Relaxed surfaces of TiC (Fm-3m)

Miller indices refer to the conventional cell with roughly a = 4.3 Å. A slab's termination, or an adsorbate's site, needn't be the most stable one. Unless it was free, the lattice is the bulk crystal's, which may come from another functional.

A (100) slab (7 C and 7 Ti atoms), relaxed in PBEsol:
14
Lattice="3.0357 0 0 0 3.0357 0 0 0 27.5793" pbc="T T F"
C 1.518 1.518 7.312
Ti 0 0 7.424
C 0 0 9.486
Ti 1.518 1.518 9.517
C 1.518 1.518 11.634
Ti 0 0 11.65
C 0 0 13.79
Ti 1.518 1.518 13.79
Ti 0 0 15.929
C 1.518 1.518 15.945
C 0 0 18.093
Ti 1.518 1.518 18.063
Ti 0 0 20.156
C 1.518 1.518 20.267
